Relaxed surfaces of Pr12Ni6In (Im-3)

Miller indices refer to the conventional cell with roughly a = 10.1 Å. A slab's termination, or an adsorbate's site, needn't be the most stable one. Unless it was free, the lattice is the bulk crystal's, which may come from another functional.

A (100) slab (3 In, 18 Ni and 36 Pr atoms), relaxed in r2SCAN:
57
Lattice="10.1307 0 0 0 10.1307 0 0 0 29.5911" pbc="T T F"
Pr 0 1.692 7.972
Pr 0 8.439 7.972
Pr 1.959 5.065 8.062
Pr 8.172 5.065 8.062
Ni 5.065 0 8.557
Pr 3.264 1.929 9.633
Pr 6.866 1.929 9.633
Ni 0 3.796 9.584
Ni 0 6.334 9.584
Pr 3.264 8.202 9.633
Pr 6.866 8.202 9.633
In 5.065 5.065 9.773
Ni 1.264 0 9.966
Ni 8.867 0 9.966
Ni 5.065 0 10.932
Pr 1.921 5.065 11.581
Pr 8.21 5.065 11.581
Pr 0 1.866 11.715
Pr 0 8.264 11.715
Pr 5.065 3.155 12.84
Pr 5.065 6.976 12.84
Pr 3.109 0 12.863
Pr 7.022 0 12.863
Ni 0 5.065 13.579
In 0 0 14.796
Ni 5.065 1.186 14.796
Pr 1.884 3.14 14.796
Pr 8.246 3.14 14.796
Ni 3.885 5.065 14.796
Ni 6.246 5.065 14.796
Pr 1.884 6.991 14.796
Pr 8.246 6.991 14.796
Ni 5.065 8.944 14.796
Ni 0 5.065 16.013
Pr 3.109 0 16.728
Pr 7.022 0 16.728
Pr 5.065 3.155 16.751
Pr 5.065 6.976 16.751
Pr 0 1.866 17.876
Pr 0 8.264 17.876
Pr 1.921 5.065 18.011
Pr 8.21 5.065 18.011
Ni 5.065 0 18.66
Ni 1.264 0 19.625
Ni 8.867 0 19.625
In 5.065 5.065 19.818
Pr 3.264 1.929 19.958
Pr 6.866 1.929 19.958
Ni 0 3.796 20.007
Ni 0 6.334 20.007
Pr 3.264 8.202 19.958
Pr 6.866 8.202 19.958
Ni 5.065 0 21.034
Pr 1.959 5.065 21.529
Pr 8.172 5.065 21.529
Pr 0 1.692 21.619
Pr 0 8.439 21.619

A (321) slab (4 In, 24 Ni and 48 Pr atoms), relaxed in r2SCAN:
76
Lattice="8.7735 0 0 -2.9245 21.8848 0 0 0 25.4171" pbc="T T F"
Pr 2.98 0.795 8.035
Pr 3.182 20.313 8.009
Pr 3.642 4.587 8.183
Pr -0.963 10.697 8.394
Pr 2.324 8.388 8.458
Ni 6.284 4.431 8.635
Pr 2.981 12.064 8.64
Ni -0.332 8.034 8.732
Pr 5.957 15.975 8.725
Pr 0.964 17.512 8.863
Ni 4.79 10.095 9.022
In 0.023 14.039 8.967
Ni 4.029 17.769 9.003
Pr -2.198 19.879 8.981
Pr 7.887 1.795 9.071
Ni 4.916 2.431 9.089
Pr 0.037 5.357 9.438
Pr 5.792 7.466 9.378
Ni 0.913 20.237 9.379
Ni -0.709 21.832 10.503
Pr 5.875 12.822 10.578
Pr 2.848 15.089 10.62
Ni 6.576 10.014 10.752
Ni -2.349 18.068 10.846
Pr 5.128 0.415 11.024
Pr 2.177 2.704 11.119
In 2.929 6.24 11.159
Pr 5.751 4.123 11.283
Pr 3.55 18.847 11.284
Pr -0.014 8.502 11.518
Pr 3.74 9.837 11.544
Ni 5.144 16.197 11.461
Pr 0.739 12.065 11.648
Ni 8.071 2.592 11.68
Ni 3.485 12.587 11.886
Pr -0.788 15.754 11.852
Pr -0.044 19.344 11.963
Pr 5.809 21.66 12.17
Pr 0.04 4.914 13.247
Pr 5.893 7.23 13.454
Ni 2.364 13.988 13.531
Pr 6.637 10.821 13.565
Ni 0.702 2.098 13.738
Pr 5.11 14.509 13.769
Pr 2.109 16.737 13.873
Pr 5.863 18.072 13.899
Ni 0.705 10.378 13.956
Pr 3.023 0.567 14.134
Pr 2.299 7.728 14.133
Pr 6.597 1.986 14.298
In 2.92 20.334 14.258
Pr 3.646 4.274 14.393
Ni -0.575 8.506 14.571
Ni -0.727 16.561 14.665
Pr 3.001 11.486 14.797
Pr -0.026 13.753 14.839
Ni 6.558 4.742 14.914
Ni 4.936 6.337 16.038
Pr 0.057 19.108 16.039
Pr 5.812 21.217 15.979
Ni 3.857 2.259 16.328
Pr 0.886 2.895 16.346
Pr -0.727 6.696 16.437
Ni 1.82 8.805 16.414
In 5.826 12.535 16.45
Ni 1.059 16.479 16.395
Pr 4.885 9.062 16.554
Pr -0.108 10.6 16.692
Ni 6.181 18.541 16.685
Ni 2.49 0.258 16.782
Pr 2.868 14.511 16.777
Pr -1.962 15.878 17.024
Pr 3.525 18.186 16.959
Pr 5.131 0.103 17.234
Pr 5.794 3.894 17.382
Pr 2.667 6.261 17.408

A (111) slab (4 In, 24 Ni and 48 Pr atoms), relaxed in r2SCAN:
76
Lattice="14.327 0 0 7.1635 12.4075 0 0 0 25.7535" pbc="T T F"
Pr 15.61 5.089 8.058
Pr 10.929 8.752 8.058
Pr 16.442 10.974 8.058
Ni 11.129 0.644 8.185
Ni 2.157 2.448 8.185
Ni 8.205 9.316 8.185
Pr 8.655 2.16 8.291
Pr 4.706 3.832 8.291
Pr 8.129 6.415 8.291
Pr 13.608 2.013 8.573
Pr 20.107 10.779 8.573
Pr 9.266 12.023 8.573
In 14.327 8.272 8.719
Pr 12.049 5.487 9.17
Pr 17.878 7.691 9.17
Pr 13.054 11.637 9.17
Ni 4.04 1.331 9.449
Ni 11.154 2.833 9.449
Ni 6.297 8.243 9.449
Ni 8.139 0.359 10.299
Ni 3.405 5.179 10.299
Ni 9.947 6.869 10.299
Pr 10.852 0.497 10.914
Pr 2.168 2.76 10.914
Pr 8.47 9.15 10.914
Pr 5.971 2.293 11.282
Pr 9.356 4.025 11.282
Pr 6.163 6.09 11.282
Pr 15.226 6.235 11.429
Pr 12.114 8.511 11.429
Pr 15.641 10.068 11.429
In 0 0 11.505
Ni 11.508 5.718 12.018
Ni 17.948 7.107 12.018
Ni 13.525 11.989 12.018
Pr 12.981 3.362 12.13
Pr 19.252 9.561 12.13
Pr 10.748 11.893 12.13
Pr 8.51 0.774 13.624
Pr 3.579 4.651 13.624
Pr 9.402 6.983 13.624
Ni 15.129 4.554 13.735
Ni 10.706 9.436 13.735
Ni 17.146 10.825 13.735
In 7.163 4.136 14.249
Pr 13.013 6.475 14.325
Pr 16.54 8.032 14.325
Pr 13.428 10.308 14.325
Pr 12.135 0.111 14.471
Pr 1.192 1.843 14.471
Pr 8.164 10.454 14.471
Pr 4.996 1.375 14.84
Pr 10.638 3.639 14.84
Pr 5.857 7.394 14.84
Ni 13.352 3.777 15.455
Ni 18.707 9.674 15.455
Ni 10.922 11.364 15.455
Ni 10.336 1.303 16.304
Ni 3.124 2.805 16.304
Ni 8.03 8.3 16.304
Pr 15.6 4.906 16.583
Pr 10.776 8.852 16.583
Pr 16.605 11.057 16.583
In 14.327 8.272 17.034
Pr 7.882 2.123 17.18
Pr 5.061 4.52 17.18
Pr 8.547 5.765 17.18
Pr 2.457 0.304 17.463
Pr 12.836 1.976 17.463
Pr 6.198 10.128 17.463
Ni 5.006 1.688 17.569
Ni 10.362 3.492 17.569
Ni 6.122 7.228 17.569
Pr 12.212 5.569 17.695
Pr 17.725 7.791 17.695
Pr 13.044 11.454 17.695

A (110) slab (4 In, 24 Ni and 48 Pr atoms), relaxed in r2SCAN:
76
Lattice="8.7735 0 0 -2.9245 16.5434 0 0 0 29.887" pbc="T T F"
In 0.135 0.088 8.227
Pr 5.779 10.32 8.708
Pr 2.822 1.969 8.763
Ni -0.618 11.662 8.93
Ni 5.018 3.667 8.991
Pr 7.952 3.318 9.081
Pr -0.102 14.626 9.07
Pr 5.848 6.431 9.211
Pr 2.194 11.627 9.233
Pr 2.275 5.418 9.927
Pr 0.064 8.575 9.883
Pr 5.936 0.274 9.956
Pr 5.13 13.819 9.982
Ni -0.743 5.671 10.577
Ni 2.091 13.909 10.611
Ni 6.502 9.253 11.131
Ni 4.95 11.309 11.131
Ni 2.32 3.107 11.342
Pr 3.608 8.745 11.335
Pr 0.727 0.52 11.37
Ni 3.725 1.098 11.368
Pr -0.757 11.891 11.494
Pr 5.219 3.675 11.568
Ni 0.845 6.793 11.98
Ni 3.597 14.97 12.131
Pr 0.023 3.886 12.702
Pr 6.61 6.975 12.748
Pr 0.662 15.206 12.708
Pr 2.827 12.134 12.781
Pr 6.559 0.781 13.618
Pr 2.944 5.932 13.605
Pr 0.711 9.062 13.617
Pr 5.83 14.198 13.653
Pr 5.855 10.372 13.944
Pr 3.01 2.097 14.028
Ni 0.731 0.491 14.098
Ni 3.628 8.78 14.08
In -0.059 12.382 14.918
In 5.908 4.162 14.969
Ni 2.221 7.764 15.807
Ni 5.118 16.052 15.789
Pr -0.006 6.172 15.943
Pr 2.839 14.446 15.859
Pr 0.019 2.345 16.234
Pr 5.138 7.481 16.27
Pr 2.905 10.611 16.282
Pr -0.71 15.762 16.269
Pr 3.022 4.41 17.106
Pr -0.761 9.568 17.139
Pr 5.187 1.337 17.179
Pr 5.826 12.657 17.185
Ni 2.252 1.574 17.756
Ni 5.004 9.75 17.907
Pr 0.63 12.868 18.319
Pr 6.606 4.653 18.393
Ni 3.529 13.436 18.545
Ni 2.124 15.446 18.519
Pr 5.122 16.023 18.517
Pr 2.241 7.798 18.552
Ni 0.899 5.234 18.756
Ni -0.653 7.29 18.756
Ni 3.758 2.634 19.275
Ni 6.592 10.873 19.31
Pr 0.719 2.725 19.905
Pr -0.087 16.27 19.93
Pr 5.785 7.968 20.004
Pr 3.574 11.125 19.96
Pr 3.655 4.916 20.654
Pr 0.001 10.112 20.676
Pr 5.951 1.917 20.817
Pr -2.103 13.226 20.806
Ni 0.831 12.876 20.896
Ni 6.467 4.882 20.957
Pr 3.027 14.574 21.124
Pr 0.07 6.224 21.179
In 5.714 16.456 21.66

A (211) slab (3 In, 18 Ni and 36 Pr atoms), relaxed in r2SCAN:
57
Lattice="8.7735 0 0 0 14.327 0 0 0 28.5557" pbc="T T F"
Pr 5.932 8.288 7.915
Pr 0.162 6.088 8.256
Pr 2.16 9.296 8.912
Ni 7.907 9.953 8.887
Ni 0.896 3.696 9.438
Pr 3.637 5.74 9.359
Pr 6.764 3.435 9.617
Ni 6.635 6.259 9.656
Pr 3.039 1.995 9.966
Ni 4.89 8.185 10.325
Pr 0.011 12.228 10.293
In 5.864 0.093 10.442
Pr 5.211 10.999 10.541
Pr 8.032 8.513 11.022
Ni 2.114 10.587 11.207
Ni 3.562 4.423 11.684
Pr 0.68 5.023 11.665
Pr 8.703 1.334 11.903
Pr 2.891 8.01 12.241
Pr 2.959 13.459 12.161
Pr 5.863 5.844 12.365
Ni 2.258 2.639 12.628
Pr 5.157 2.257 13.009
Ni 3.681 10.831 12.993
Pr 6.568 12.972 13.479
Pr 0.705 10.71 13.695
Ni 0.673 13.485 13.742
Pr 5.817 9.4 14.036
In 0 7.163 14.278
Pr 2.956 4.927 14.519
Ni 8.1 0.842 14.814
Pr 8.068 3.617 14.86
Pr 2.205 1.355 15.077
Pr 3.616 12.07 15.546
Ni 5.093 3.496 15.563
Ni 6.515 11.688 15.928
Pr 2.911 8.483 16.191
Pr 5.883 6.317 16.315
Pr 5.814 0.868 16.394
Pr 0.071 12.993 16.653
Pr 8.093 9.304 16.891
Ni 5.211 9.904 16.871
Ni 6.659 3.74 17.349
Pr 0.742 5.814 17.534
Pr 3.562 3.328 18.015
In 2.91 14.234 18.113
Ni 3.883 6.142 18.23
Pr 8.763 2.099 18.263
Pr 5.734 12.332 18.589
Ni 2.139 8.068 18.9
Pr 2.01 10.892 18.938
Ni 7.877 10.631 19.117
Pr 5.137 8.587 19.197
Pr 6.613 5.031 19.644
Ni 0.867 4.374 19.669
Pr 8.611 8.239 20.3
Pr 2.842 6.039 20.641

A (310) slab (4 In, 24 Ni and 48 Pr atoms), relaxed in r2SCAN with the first 31 atoms held:
76
Lattice="10.1307 0 0 -5.0654 16.0181 0 0 0 27.9926" pbc="T T F"
Pr -1.95 11.026 11.607
Pr 1.95 11.026 11.607
Pr 5.065 5.563 11.774
Pr 3.18 2.219 11.955
Pr 6.951 2.219 11.955
In 5.065 12.814 12.204
Pr -1.885 7.392 12.452
Pr 1.885 7.392 12.452
Pr 0 4.048 12.633
Pr -1.95 14.603 12.8
Pr 1.95 14.603 12.8
Pr 5.065 9.263 13.007
Ni 0 12.433 13.349
Ni 5.065 0.456 13.424
Ni 1.208 1.602 13.805
Ni 8.923 1.602 13.805
Ni 5.065 2.747 14.187
Ni 5.065 6.789 14.262
Pr 0 9.959 14.604
Pr 3.115 4.619 14.811
Pr 7.016 4.619 14.811
Pr 5.065 15.174 14.977
Pr -3.18 11.829 15.159
Pr 3.18 11.829 15.159
In 0 6.407 15.407
Pr 3.18 0.985 15.655
Pr 6.951 0.985 15.655
Pr 0 13.659 15.837
Pr 3.115 8.196 16.003
Pr 7.016 8.196 16.003
Pr 0 2.856 16.211
Ni 0 3.464 7.955
Pr 1.922 1.49 8.328
Pr 8.209 1.49 8.328
Pr 5.065 6.586 8.402
Ni 5.065 15.536 8.581
Pr 0 11.907 8.67
Pr -1.781 8.638 8.777
Pr 1.781 8.638 8.777
In 5.065 3.212 9.207
Pr -3.194 13.748 9.438
Pr 3.194 13.748 9.438
Pr 1.906 4.965 9.538
Pr 8.225 4.965 9.538
Pr 5.065 10.314 9.483
Pr 0 15.761 9.859
Ni 0 2.761 10.191
Ni 0 6.835 10.424
Ni 3.787 7.945 10.424
Ni 6.343 7.945 10.424
Ni 0 9.249 10.816
Ni 0 13.246 10.946
Pr 0 0.354 11.39
Ni 5.065 5.984 16.563
Ni 5.065 10.09 16.615
Ni -1.283 11.229 17.163
Ni 1.283 11.229 17.163
Ni 5.065 12.457 17.209
Ni 0 0.471 17.45
Pr 5.065 3.357 17.739
Pr 0 8.891 18.081
Pr -3.17 14.3 18.103
Pr 3.17 14.3 18.103
Pr 1.957 5.383 18.293
Pr 8.174 5.383 18.293
In 0 15.951 18.403
Pr -3.324 10.559 18.782
Pr 3.324 10.559 18.782
Ni 0 3.631 19.035
Pr 5.065 6.906 19.057
Pr 0 12.601 19.174
Pr 2.047 1.818 19.354
Pr 8.084 1.818 19.354
Ni 5.065 15.87 19.66
Ni 3.873 4.343 19.927
Ni 6.258 4.343 19.927

A (411) slab (5 In, 30 Ni and 60 Pr atoms), relaxed in r2SCAN with the first 49 atoms held:
95
Lattice="14.327 0 0 -7.1635 15.1961 0 0 0 29.6774" pbc="T T F"
Pr -3.628 10.999 12.161
Ni -0.854 11.014 12.166
Pr 4.961 1.929 12.327
Pr 5.83 5.672 12.346
Ni -3.582 8.04 12.395
Ni 10.745 0.403 12.506
In 7.163 11.819 12.451
Pr 1.333 2.77 12.556
Pr 2.203 6.514 12.575
Ni 0.854 12.624 12.735
Pr 3.628 12.639 12.741
Pr -1.333 5.284 13.444
Ni -2.728 14.391 13.36
Pr 4.961 9.114 13.494
Pr 6.294 15.153 13.63
Pr 8.033 0.043 13.66
Pr 9.366 6.082 13.795
Pr 1.333 9.912 13.845
Ni 2.728 0.805 13.929
Pr 10.699 2.557 14.549
Ni -0.854 2.572 14.554
Pr -2.203 8.682 14.715
Pr -1.333 12.426 14.734
In 7.163 3.377 14.839
Ni 3.582 14.794 14.783
Ni 3.582 7.156 14.894
Pr 8.497 9.524 14.943
Pr -4.961 13.267 14.963
Ni 0.854 4.182 15.123
Pr 3.628 4.197 15.129
Ni -2.728 5.949 15.748
Pr 5.83 12.038 15.832
Pr 4.961 0.672 15.882
Pr 6.294 6.711 16.017
Pr 0.87 6.797 16.048
Pr 1.333 1.47 16.233
Pr 2.203 12.836 16.183
Ni 9.891 7.559 16.317
Pr 3.536 9.311 16.937
Ni 6.31 9.326 16.942
Pr 12.124 0.24 17.103
Pr -1.333 3.984 17.122
Ni 3.582 6.351 17.171
In 0 10.131 17.227
Pr 8.497 1.082 17.331
Ni -3.582 13.91 17.282
Pr 9.366 4.825 17.35
Ni 8.017 10.936 17.511
Pr -3.536 10.951 17.516
Pr 8.473 4.372 8.195
Pr 5.866 6.678 8.883
Pr 6.445 1.466 8.996
Pr 2.205 7.57 9.269
Ni 9.558 2.263 9.358
Pr 3.459 3.976 9.701
Ni 6.256 4.024 9.89
Ni 3.904 1.029 10.149
Ni -3.52 8.885 10.192
Pr 4.914 10.404 10.155
Pr 1.198 11.321 10.233
In 0.078 5.151 10.336
Pr 2.323 14.863 10.256
Pr 10.936 6.011 10.364
Ni 8.095 5.794 10.537
Ni 4.48 7.721 10.904
Pr 12.149 2.347 10.986
Pr -1.395 13.757 11.082
Pr -0.912 8.448 11.182
Pr 8.137 8.536 11.16
Ni 2.645 9.349 11.421
Pr -5.108 14.577 11.453
Pr 8.534 3.141 11.615
Pr 5.793 3.613 18.063
Pr -2.056 7.373 18.224
Ni 4.518 12.601 18.257
Pr -0.974 13.414 18.518
Pr -6.252 13.502 18.496
Pr 8.559 8.193 18.596
Pr 2.177 4.406 18.692
Ni 2.683 14.229 18.773
Ni 6.232 0.959 19.14
Pr 3.391 0.743 19.313
In -0.078 1.603 19.342
Pr 4.841 7.087 19.422
Pr 5.965 10.629 19.445
Ni 10.423 5.725 19.528
Pr 2.249 11.545 19.522
Ni -3.644 13.065 19.486
Ni 8.071 2.729 19.787
Pr 10.868 2.778 19.976
Ni 4.769 4.49 20.319
Pr 4.959 14.38 20.409
Pr 7.882 5.288 20.681
Pr 8.461 0.075 20.794
Pr 5.854 2.382 21.483

A (110) slab (2 In, 12 Ni and 24 Pr atoms), relaxed in r2SCAN with the first 14 atoms held:
38
Lattice="8.7735 0 0 -2.9245 8.2717 0 0 0 29.0331" pbc="T T F"
Ni -0.697 6.697 12.216
Pr 0.037 3.868 12.741
Pr 2.214 6.947 12.741
Pr 2.214 0.823 13.61
Pr 5.812 5.91 13.61
Ni 8.076 0.493 14.09
Pr 5.812 2.094 14.074
In 2.924 4.136 14.943
Pr 0.037 6.177 15.813
Ni -2.227 7.779 15.797
Pr 0.037 2.362 16.277
Pr 3.635 7.449 16.277
Pr 3.635 1.325 17.146
Pr 5.812 4.403 17.146
In 8.623 0.106 8.246
Pr 5.942 2.002 8.766
Ni 3.68 3.602 8.959
Pr 0.81 3.305 9.114
Pr 3.003 6.406 9.114
Pr 2.852 0.263 9.96
Pr 6.552 5.495 9.96
Ni 0.769 5.66 10.605
Pr 8.044 0.516 11.373
Ni 5.087 1.1 11.368
Ni 6.507 3.109 11.368
Pr 3.603 3.656 11.538
Ni 6.634 1.513 17.816
Pr 2.216 4.637 18.35
Pr -2.235 7.784 18.524
Ni -0.726 5.205 18.594
Ni 0.699 7.221 18.594
Ni 5.097 2.6 19.303
Pr -0.696 2.849 19.949
Pr 2.931 7.978 19.949
Pr 2.902 1.876 20.696
Pr 5.048 4.91 20.696
Ni 2.141 4.69 20.935
Pr -0.089 6.266 21.147
